Relaxed surfaces of AlGaGeO5 (Pnma)

Miller indices refer to the conventional cell with roughly a = 7.8 Å, b = 2.9 Å, c = 13.8 Å. A slab's termination, or an adsorbate's site, needn't be the most stable one. Unless it was free, the lattice is the bulk crystal's, which may come from another functional.

A (015) slab (24 Al, 24 Ga, 24 Ge and 120 O atoms), relaxed in r2SCAN:
192
Lattice="7.8542 0 0 0 20.4547 0 0 0 26.1945" pbc="T T F"
O 5.308 1.733 7.585
O 1.225 5.824 7.569
O 6.473 11.96 7.585
O 2.702 16.052 7.569
O 3.132 0.077 7.768
O 0.795 10.304 7.768
O 4.698 6.339 7.855
O 7.083 16.566 7.855
O 6.983 4.026 8.022
O 2.937 8.045 8.005
O 4.798 14.253 8.022
O 0.99 18.273 8.005
Al 6.914 2.164 8.129
Ge 2.845 6.131 8.15
O 6.693 8.409 8.149
Al 4.867 12.391 8.129
Ge 1.082 16.358 8.15
O 5.088 18.636 8.149
Ge 4.826 0.164 8.175
O 0.84 2.262 8.152
Al 0.996 4.124 8.189
Ga 4.791 8.258 8.193
O 4.847 10.19 8.245
Ge 6.955 10.391 8.175
O 3.087 12.489 8.152
Al 2.931 14.351 8.189
Ga 6.991 18.485 8.193
O 6.935 20.417 8.245
O 2.971 4.247 8.251
O 0.956 14.475 8.251
Ga 5.888 5.252 8.799
Ga 1.927 9.408 8.797
Ga 5.893 15.48 8.799
Ga 2 19.636 8.797
O 6.958 1.927 10.026
Al 1.109 2.077 10.029
O 1.177 3.946 10.009
O 4.919 4.18 10.001
O 2.942 6.051 10.006
Ge 6.967 8.218 10.03
O 0.944 8.278 9.954
O 6.774 10.132 9.998
O 4.823 12.155 10.026
Al 2.818 12.305 10.029
O 2.75 14.174 10.009
O 6.862 14.407 10.001
O 0.985 16.278 10.006
Ge 4.814 18.445 10.03
O 2.983 18.506 9.954
O 5.008 20.359 9.998
Al 6.891 0.035 10.116
O 0.963 0.086 10.119
Ge 3.043 4.064 10.088
O 6.85 6.3 10.061
O 2.964 10.313 10.119
Al 4.89 10.263 10.116
Ge 0.884 14.291 10.088
O 4.931 16.528 10.061
O 3.006 2.183 10.223
O 4.958 8.351 10.163
O 0.922 12.41 10.223
O 6.823 18.579 10.163
Ga 1.969 7.228 11.022
Ga 1.958 17.455 11.022
Ga 5.934 3.112 11.055
Ga 5.847 13.339 11.055
O 1.157 1.836 11.901
O 6.806 8.004 11.87
O 2.77 12.063 11.901
O 4.975 18.231 11.87
O 3.044 3.936 12.01
Ge 6.891 6.096 12.02
Al 4.925 8.087 12.038
O 4.788 10.093 12.022
O 0.883 14.164 12.01
Ge 4.89 16.323 12.02
Al 6.857 18.315 12.038
O 6.994 20.321 12.022
Al 1.071 0.012 12.126
Ge 3.014 1.981 12.093
O 4.905 2.017 12.098
O 0.931 6.156 12.063
Al 2.856 10.24 12.126
Ge 0.913 12.209 12.093
O 6.876 12.244 12.098
O 2.996 16.383 12.063
O 6.923 4.187 12.161
O 5.032 6.264 12.226
O 3.03 8.233 12.166
O 4.858 14.414 12.161
O 6.75 16.491 12.226
O 0.897 18.46 12.166
O 2.943 0.095 12.283
O 0.984 10.323 12.283
Ga 2.015 5.056 13.041
Ga 1.912 15.284 13.041
Ga 5.942 0.966 13.153
Ga 5.84 11.193 13.153
O 6.87 5.927 13.911
O 4.911 16.154 13.911
O 2.996 1.835 14.034
O 4.825 8.016 14.029
O 2.823 9.985 13.969
O 0.931 12.063 14.034
O 6.957 18.244 14.029
O 1.105 20.213 13.969
O 0.978 4.005 14.096
Ge 6.941 4.041 14.102
Al 4.998 6.01 14.069
O 6.923 10.093 14.131
O 2.949 14.233 14.096
Ge 4.84 14.268 14.102
Al 6.783 16.237 14.069
O 4.858 20.321 14.131
O 6.971 2.086 14.185
O 3.067 6.156 14.172
Al 2.93 8.162 14.156
Ge 0.963 10.154 14.174
O 4.81 12.313 14.185
O 0.861 16.384 14.172
Al 0.997 18.389 14.156
Ge 2.964 20.381 14.174
O 5.084 4.186 14.294
O 1.048 8.246 14.324
O 6.697 14.414 14.294
O 2.879 18.473 14.324
Ga 2.007 2.91 15.14
Ga 1.92 13.137 15.14
Ga 5.885 9.022 15.173
Ga 5.896 19.249 15.173
O 6.933 3.839 15.972
O 2.896 7.898 16.031
O 4.849 14.066 15.972
O 1.031 18.126 16.031
Ge 6.97 1.958 16.107
O 4.89 5.936 16.075
Al 2.964 5.987 16.079
O 1.004 9.949 16.133
Ge 4.811 12.186 16.107
Al 0.963 16.214 16.079
O 6.891 16.163 16.075
O 2.923 20.176 16.133
O 0.992 1.842 16.193
O 5.104 2.076 16.185
Al 5.036 3.945 16.166
O 3.031 4.095 16.168
O 1.08 6.118 16.197
Ge 0.887 8.031 16.164
O 6.91 7.971 16.241
O 4.912 10.198 16.189
O 2.935 12.069 16.193
O 6.677 12.303 16.185
Al 6.745 14.172 16.166
O 0.896 14.322 16.168
O 2.847 16.345 16.197
O 4.871 18.198 16.241
Ge 3.04 18.259 16.164
O 6.869 20.426 16.189
Ga 1.961 0.77 17.395
Ga 5.927 6.841 17.398
Ga 1.966 10.997 17.395
Ga 5.854 17.068 17.398
O 6.898 1.775 17.944
O 3.007 6.06 17.949
O 4.883 12.002 17.944
O 0.92 16.287 17.949
Al 4.923 1.898 18.006
O 4.767 3.76 18.043
Ge 0.899 5.858 18.019
O 1.161 7.84 18.045
Ga 3.063 7.992 18.001
Ge 5.009 10.119 18.045
Al 6.858 12.125 18.006
O 7.014 13.988 18.043
Ge 3.028 16.086 18.019
O 2.766 18.068 18.045
Ga 0.864 18.219 18.001
Ge 6.772 20.346 18.045
Al 2.987 3.858 18.066
Al 0.94 14.085 18.066
O 3.056 1.996 18.172
O 4.917 8.204 18.189
O 0.871 12.223 18.172
O 6.864 18.431 18.189
O 3.156 9.911 18.339
O 0.771 20.138 18.339
O 7.059 5.945 18.426
O 4.722 16.172 18.426
O 5.152 0.198 18.625
O 1.381 4.289 18.61
O 6.63 10.425 18.625
O 2.546 14.516 18.61

A (015) slab (24 Al, 24 Ga, 24 Ge and 120 O atoms), relaxed in r2SCAN with the first 104 atoms held:
192
Lattice="7.8542 0 0 0 20.4547 0 0 0 28.5753" pbc="T T F"
Ge 2.961 4.116 11.217
O 4.851 4.108 11.209
O 0.924 8.222 11.232
Ge 6.888 8.214 11.224
Ge 0.966 14.343 11.217
O 6.93 14.336 11.209
O 3.003 18.449 11.232
Ge 4.893 18.442 11.224
O 0.886 0.103 11.297
Al 1.009 2.125 11.274
O 6.884 6.271 11.329
O 3.041 10.33 11.297
Al 2.918 12.353 11.274
O 4.897 16.498 11.329
O 2.896 2.231 11.382
O 5.021 8.367 11.382
O 1.031 12.458 11.382
O 6.761 18.595 11.382
Ga 5.921 3.075 12.25
Ga 1.994 7.153 12.236
Ga 5.861 13.302 12.25
Ga 1.933 17.38 12.236
O 1.094 1.86 13.104
O 6.823 7.997 13.104
O 2.833 12.087 13.104
O 4.958 18.224 13.104
O 2.957 3.957 13.157
Al 4.936 8.102 13.212
O 4.814 10.124 13.189
O 0.97 14.184 13.157
Al 6.845 18.329 13.212
O 6.968 20.352 13.189
Al 1.009 0.023 13.318
Ge 2.961 2.013 13.262
O 4.851 2.006 13.254
O 0.924 6.119 13.277
Ge 6.888 6.111 13.269
O 3.041 8.228 13.342
Al 2.918 10.25 13.318
Ge 0.966 12.241 13.262
O 6.93 12.233 13.254
O 3.003 16.346 13.277
Ge 4.893 16.339 13.269
O 0.886 18.455 13.342
O 2.896 0.128 13.426
O 6.884 4.168 13.374
O 5.021 6.265 13.427
O 1.031 10.355 13.426
O 4.897 14.395 13.374
O 6.761 16.492 13.427
Ga 5.921 0.972 14.294
Ga 1.994 5.05 14.281
Ga 5.861 11.199 14.294
Ga 1.933 15.277 14.281
O 6.823 5.894 15.149
O 2.833 9.985 15.149
O 4.958 16.121 15.149
O 1.094 20.212 15.149
O 2.957 1.854 15.201
O 4.814 8.022 15.234
O 0.97 12.081 15.201
O 6.968 18.249 15.234
O 0.924 4.016 15.321
Ge 6.888 4.009 15.314
Al 4.936 5.999 15.257
Ge 0.966 10.138 15.306
O 6.93 10.13 15.299
O 3.003 14.244 15.321
Ge 4.893 14.236 15.314
Al 6.845 16.227 15.257
Ge 2.961 20.365 15.306
O 4.851 20.358 15.299
O 6.884 2.065 15.419
O 3.041 6.125 15.386
Al 2.918 8.148 15.363
O 4.897 12.293 15.419
O 0.886 16.352 15.386
Al 1.009 18.375 15.363
O 5.021 4.162 15.471
O 1.031 8.253 15.471
O 6.761 14.389 15.471
O 2.896 18.48 15.471
Ga 1.994 2.947 16.326
Ga 5.861 9.097 16.339
Ga 1.933 13.175 16.326
Ga 5.921 19.324 16.339
O 6.823 3.791 17.194
O 2.833 7.882 17.193
O 0.97 9.979 17.246
O 4.958 14.019 17.194
O 1.094 18.109 17.193
O 2.957 20.206 17.246
Al 4.936 3.897 17.302
O 4.814 5.919 17.278
O 6.93 8.028 17.343
Al 6.845 14.124 17.302
O 6.968 16.146 17.278
O 4.851 18.255 17.343
O 0.924 1.914 17.366
Ge 6.888 1.906 17.358
Ge 0.966 8.035 17.351
O 3.003 12.141 17.366
Ge 4.893 12.134 17.358
Ge 2.961 18.263 17.351
O 2.392 18.74 6.736
O 7.011 18.647 6.824
O 4.539 16.855 6.959
O 0.785 0.409 7.093
O 1.213 16.461 7.224
Ge 0.77 19.067 7.24
Al 2.887 17.144 7.296
Ga 5.866 17.648 7.809
Ga 1.842 1.193 8.237
O 5.047 1.813 8.737
O 1.223 5.966 8.791
O 4.679 6.168 8.933
O 2.906 8.088 9.019
Ge 0.893 16.436 8.964
O 6.908 16.498 8.995
O 0.876 18.497 9.046
O 2.79 16.627 9.107
O 3.008 0.17 9.165
O 0.836 2.33 9.23
O 6.943 4.024 9.238
Ge 2.931 6.237 9.235
O 4.692 14.469 9.159
O 4.952 18.736 9.217
Ge 4.941 0.143 9.322
Al 6.73 2.164 9.291
O 1.228 14.59 9.342
O 6.826 0.289 9.406
O 2.828 4.232 9.398
Al 0.911 4.322 9.41
Al 3.107 14.958 9.543
Ga 5.77 5.243 10.018
Ga 5.888 15.418 10.077
Ga 2.208 9.089 10.235
Ga 1.939 19.474 10.168
O 6.765 9.897 10.685
O 2.946 6.053 11.149
O 2.868 14.114 11.096
O 0.987 16.243 11.141
O 4.967 20.353 11.142
O 6.967 1.989 11.19
O 1.072 3.978 11.182
O 4.798 12.072 11.24
Al 6.877 20.412 11.206
Al 5.097 10.262 11.309
O 3.056 4.177 17.335
Al 2.757 5.987 17.266
O 6.868 0.006 17.434
O 4.908 10.196 17.427
O 6.783 12.272 17.394
O 0.887 14.261 17.385
Al 0.977 16.292 17.369
O 2.887 16.351 17.433
O 4.987 2.136 17.479
O 1.09 6.352 17.89
Ga 5.646 7.16 18.34
Ga 5.915 17.23 18.407
Ga 1.966 0.831 18.498
Ga 2.085 11.006 18.557
Al 4.747 1.292 19.032
O 6.627 1.66 19.233
Al 6.943 11.928 19.166
O 5.027 12.017 19.177
O 1.028 15.96 19.169
Ge 4.923 10.013 19.341
O 0.911 12.225 19.338
O 7.018 13.919 19.346
Al 1.124 14.085 19.284
Ge 2.913 16.106 19.254
O 3.163 1.78 19.416
O 4.846 16.079 19.41
O 2.902 17.968 19.358
O 6.978 18.208 19.53
O 5.064 20.077 19.468
O 4.948 8.161 19.556
O 3.176 10.081 19.642
O 0.946 20.207 19.581
Ge 6.961 20.268 19.611
O 6.631 10.283 19.784
O 2.807 14.436 19.838
Ga 6.012 15.056 20.338
Ga 1.988 19.056 20.767
Ge 7.084 17.637 21.336
Al 4.967 19.56 21.279
O 6.642 20.243 21.351
O 7.069 15.841 21.483
O 3.315 19.849 21.616
O 5.462 17.964 21.839
O 0.843 18.058 21.751
